Relaxed surfaces of NdTmSiO5 (C2/c)

Miller indices refer to the conventional cell with roughly a = 14.5 Å, b = 6.7 Å, c = 10.6 Å, beta = 122.3°. A slab's termination, or an adsorbate's site, needn't be the most stable one. Unless it was free, the lattice is the bulk crystal's, which may come from another functional.

A (10-1) slab (8 Nd, 40 O, 8 Si and 8 Tm atoms), relaxed in r2SCAN:
64
Lattice="6.7331 0 0 0 12.5702 0 0 0 25.4427" pbc="T T F"
O 4.511 3.546 7.949
O 5.588 9.831 7.949
O 3.361 6.056 8.297
O 0.006 12.341 8.297
Nd 4.895 1.375 8.382
Nd 5.205 7.66 8.382
O 2.751 1.12 8.944
Si 4.153 4.772 8.91
O 0.616 7.406 8.944
Si 5.947 11.057 8.91
O 5.566 5.41 9.517
O 4.534 11.695 9.517
Tm 1.14 5.45 9.667
Tm 2.227 11.735 9.667
O 3.184 4.38 10.206
O 0.182 10.665 10.206
O 0.607 3.244 10.31
O 2.759 9.529 10.31
O 4.888 2.012 10.627
O 5.211 8.298 10.627
Tm 2.588 2.29 10.763
Tm 0.779 8.575 10.763
Si 6.252 2.617 11.361
Si 3.848 8.902 11.361
O 2.676 0.089 11.473
O 0.691 6.374 11.473
Nd 5.042 5.917 11.869
Nd 5.058 12.202 11.869
O 0.14 1.249 11.984
O 3.226 7.534 11.984
O 5.845 3.712 12.474
O 4.254 9.997 12.474
O 2.479 2.573 12.968
O 0.888 8.858 12.968
O 3.507 5.037 13.459
O 6.593 11.322 13.459
Nd 1.675 0.368 13.574
Nd 1.691 6.653 13.574
O 6.043 6.196 13.97
O 4.057 12.481 13.97
Si 2.885 3.668 14.082
Si 0.481 9.953 14.082
Tm 5.954 3.995 14.68
Tm 4.145 10.28 14.68
O 1.522 4.273 14.816
O 1.845 10.558 14.816
O 3.974 3.041 15.133
O 6.126 9.326 15.133
O 6.551 1.905 15.236
O 3.549 8.19 15.236
Tm 4.506 0.835 15.775
Tm 5.593 7.12 15.775
O 2.199 0.875 15.925
O 1.168 7.16 15.925
Si 0.786 1.513 16.533
O 6.117 5.165 16.499
Si 2.58 7.799 16.533
O 3.982 11.45 16.499
O 6.727 0.229 17.146
Nd 1.528 4.91 17.06
O 3.372 6.514 17.146
Nd 1.838 11.195 17.06
O 1.145 2.739 17.494
O 2.222 9.025 17.494

A (10-1) slab with OH added as an adsorbate (1 H, 8 Nd, 41 O, 8 Si and 8 Tm atoms, net moment 1 μB), relaxed in r2SCAN with the first 42 atoms held:
66
Lattice="6.7331 0 0 0 12.5702 0 0 0 25.4427" pbc="T T F"
O 4.511 3.546 6.699
O 5.588 9.831 6.699
O 3.361 6.056 7.047
O 0.006 12.341 7.047
Nd 4.895 1.375 7.132
Nd 5.205 7.66 7.132
O 2.751 1.12 7.694
Si 4.153 4.772 7.66
O 0.616 7.406 7.694
Si 5.947 11.057 7.66
O 5.566 5.41 8.267
O 4.534 11.695 8.267
Tm 1.14 5.45 8.417
Tm 2.227 11.735 8.417
O 3.184 4.38 8.956
O 0.182 10.665 8.956
O 0.607 3.244 9.06
O 2.759 9.529 9.06
O 4.888 2.012 9.377
O 5.211 8.298 9.377
Tm 2.588 2.29 9.513
Tm 0.779 8.575 9.513
Si 6.252 2.617 10.111
Si 3.848 8.902 10.111
O 2.676 0.089 10.223
O 0.691 6.374 10.223
Nd 5.042 5.917 10.619
Nd 5.058 12.202 10.619
O 0.14 1.249 10.734
O 3.226 7.534 10.734
O 5.845 3.712 11.224
O 4.254 9.997 11.224
O 2.479 2.573 11.718
O 0.888 8.858 11.718
O 3.507 5.037 12.209
O 6.593 11.322 12.209
Nd 1.675 0.368 12.324
Nd 1.691 6.653 12.324
O 6.043 6.196 12.72
O 4.057 12.481 12.72
Si 2.885 3.668 12.832
Si 0.481 9.953 12.832
Tm 5.988 4.03 13.421
Tm 4.041 10.268 13.427
O 1.532 4.253 13.592
O 1.78 10.528 13.666
O 4.009 3.068 13.863
O 6.114 9.352 13.88
O 3.544 8.171 13.955
O 6.56 1.846 14.057
Tm 4.485 0.928 14.469
O 2.277 0.905 14.613
Tm 5.551 7.101 14.7
O 1.167 7.176 14.693
Si 0.881 1.435 15.298
O 6.134 5.112 15.284
Si 2.583 7.822 15.271
O 4.761 11.433 15.25
Nd 1.53 4.883 15.842
Nd 0.354 10.351 15.843
O 0.09 0.133 15.948
O 3.369 6.541 15.908
O 2.269 9.124 16.16
O 1.188 2.676 16.266
O 5.802 8.513 16.482
H 4.998 8.536 17.011

A (10-1) slab (8 Nd, 40 O, 8 Si and 8 Tm atoms), relaxed in r2SCAN with the first 42 atoms held:
64
Lattice="6.7331 0 0 0 12.5702 0 0 0 25.4427" pbc="T T F"
O 4.511 3.546 6.699
O 5.588 9.831 6.699
O 3.361 6.056 7.047
O 0.006 12.341 7.047
Nd 4.895 1.375 7.132
Nd 5.205 7.66 7.132
O 2.751 1.12 7.694
Si 4.153 4.772 7.66
O 0.616 7.406 7.694
Si 5.947 11.057 7.66
O 5.566 5.41 8.267
O 4.534 11.695 8.267
Tm 1.14 5.45 8.417
Tm 2.227 11.735 8.417
O 3.184 4.38 8.956
O 0.182 10.665 8.956
O 0.607 3.244 9.06
O 2.759 9.529 9.06
O 4.888 2.012 9.377
O 5.211 8.298 9.377
Tm 2.588 2.29 9.513
Tm 0.779 8.575 9.513
Si 6.252 2.617 10.111
Si 3.848 8.902 10.111
O 2.676 0.089 10.223
O 0.691 6.374 10.223
Nd 5.042 5.917 10.619
Nd 5.058 12.202 10.619
O 0.14 1.249 10.734
O 3.226 7.534 10.734
O 5.845 3.712 11.224
O 4.254 9.997 11.224
O 2.479 2.573 11.718
O 0.888 8.858 11.718
O 3.507 5.037 12.209
O 6.593 11.322 12.209
Nd 1.675 0.368 12.324
Nd 1.691 6.653 12.324
O 6.043 6.196 12.72
O 4.057 12.481 12.72
Si 2.885 3.668 12.832
Si 0.481 9.953 12.832
Tm 6.001 3.954 13.457
Tm 4.085 10.334 13.481
O 1.535 4.277 13.584
O 1.766 10.596 13.658
O 4.019 3.059 13.841
O 6.144 9.315 13.906
O 3.52 8.253 14.083
O 6.574 1.874 14.241
Tm 4.486 0.872 14.515
Tm 5.557 7.09 14.507
O 2.282 0.896 14.609
O 1.12 7.19 14.648
O 4.91 11.428 15.117
O 6.082 5.165 15.255
Si 2.469 7.91 15.337
Si 1.004 1.539 15.43
Nd 0.383 10.824 15.712
Nd 1.527 4.991 15.846
O 3.245 6.655 16.036
O 1.937 9.151 16.204
O 0.364 0.367 16.335
O 1.453 2.833 16.258

A (10-1) slab (8 Nd, 40 O, 8 Si and 8 Tm atoms), relaxed in HSE06+D4 with the first 42 atoms held:
64
Lattice="6.7331 0 0 0 12.5702 0 0 0 25.4427" pbc="T T F"
O 4.511 3.546 6.699
O 5.588 9.831 6.699
O 3.361 6.056 7.047
O 0.006 12.341 7.047
Nd 4.895 1.375 7.132
Nd 5.205 7.66 7.132
O 2.751 1.12 7.694
Si 4.153 4.772 7.66
O 0.616 7.406 7.694
Si 5.947 11.057 7.66
O 5.566 5.41 8.267
O 4.534 11.695 8.267
Tm 1.14 5.45 8.417
Tm 2.227 11.735 8.417
O 3.184 4.38 8.956
O 0.182 10.665 8.956
O 0.607 3.244 9.06
O 2.759 9.529 9.06
O 4.888 2.012 9.377
O 5.211 8.298 9.377
Tm 2.588 2.29 9.513
Tm 0.779 8.575 9.513
Si 6.252 2.617 10.111
Si 3.848 8.902 10.111
O 2.676 0.089 10.223
O 0.691 6.374 10.223
Nd 5.042 5.917 10.619
Nd 5.058 12.202 10.619
O 0.14 1.249 10.734
O 3.226 7.534 10.734
O 5.845 3.712 11.224
O 4.254 9.997 11.224
O 2.479 2.573 11.718
O 0.888 8.858 11.718
O 3.507 5.037 12.209
O 6.593 11.322 12.209
Nd 1.675 0.368 12.324
Nd 1.691 6.653 12.324
O 6.043 6.196 12.72
O 4.057 12.481 12.72
Si 2.885 3.668 12.832
Si 0.481 9.953 12.832
Tm 5.953 3.998 13.423
Tm 4.147 10.283 13.423
O 1.524 4.277 13.559
O 1.843 10.562 13.559
O 3.977 3.047 13.876
O 6.123 9.332 13.876
O 6.537 1.907 14.002
O 3.563 8.192 14.002
Tm 4.495 0.842 14.509
Tm 5.605 7.127 14.509
O 2.195 0.88 14.644
O 1.171 7.165 14.644
O 6.12 5.176 15.235
O 3.98 11.461 15.235
Si 0.796 1.517 15.277
Si 2.571 7.802 15.277
Nd 1.52 4.916 15.791
Nd 1.846 11.201 15.791
O 0.035 0.226 15.906
O 3.332 6.511 15.906
O 1.171 2.747 16.222
O 2.195 9.033 16.222

A (10-1) slab with OH added as an adsorbate (1 H, 8 Nd, 41 O, 8 Si and 8 Tm atoms, net moment 1 μB), relaxed in HSE06+D4 with the first 42 atoms held:
66
Lattice="6.7331 0 0 0 12.5702 0 0 0 25.4427" pbc="T T F"
O 4.511 3.546 6.699
O 5.588 9.831 6.699
O 3.361 6.056 7.047
O 0.006 12.341 7.047
Nd 4.895 1.375 7.132
Nd 5.205 7.66 7.132
O 2.751 1.12 7.694
Si 4.153 4.772 7.66
O 0.616 7.406 7.694
Si 5.947 11.057 7.66
O 5.566 5.41 8.267
O 4.534 11.695 8.267
Tm 1.14 5.45 8.417
Tm 2.227 11.735 8.417
O 3.184 4.38 8.956
O 0.182 10.665 8.956
O 0.607 3.244 9.06
O 2.759 9.529 9.06
O 4.888 2.012 9.377
O 5.211 8.298 9.377
Tm 2.588 2.29 9.513
Tm 0.779 8.575 9.513
Si 6.252 2.617 10.111
Si 3.848 8.902 10.111
O 2.676 0.089 10.223
O 0.691 6.374 10.223
Nd 5.042 5.917 10.619
Nd 5.058 12.202 10.619
O 0.14 1.249 10.734
O 3.226 7.534 10.734
O 5.845 3.712 11.224
O 4.254 9.997 11.224
O 2.479 2.573 11.718
O 0.888 8.858 11.718
O 3.507 5.037 12.209
O 6.593 11.322 12.209
Nd 1.675 0.368 12.324
Nd 1.691 6.653 12.324
O 6.043 6.196 12.72
O 4.057 12.481 12.72
Si 2.885 3.668 12.832
Si 0.481 9.953 12.832
Tm 5.993 4.028 13.412
Tm 4.015 10.243 13.401
O 1.537 4.261 13.584
O 1.782 10.521 13.658
O 4.014 3.072 13.855
O 3.551 8.157 13.95
O 6.108 9.384 13.886
O 6.553 1.857 14.033
Tm 4.484 0.95 14.445
O 2.28 0.93 14.573
Tm 5.564 7.097 14.688
O 1.171 7.181 14.661
Si 0.875 1.42 15.272
O 6.139 5.119 15.27
Si 2.581 7.81 15.258
O 4.647 11.41 15.276
Nd 1.522 4.867 15.824
Nd 0.39 10.344 15.835
O 0.102 0.096 15.863
O 3.343 6.524 15.899
O 2.275 9.115 16.141
O 1.179 2.669 16.233
O 5.824 8.514 16.468
H 5.03 8.531 17.006
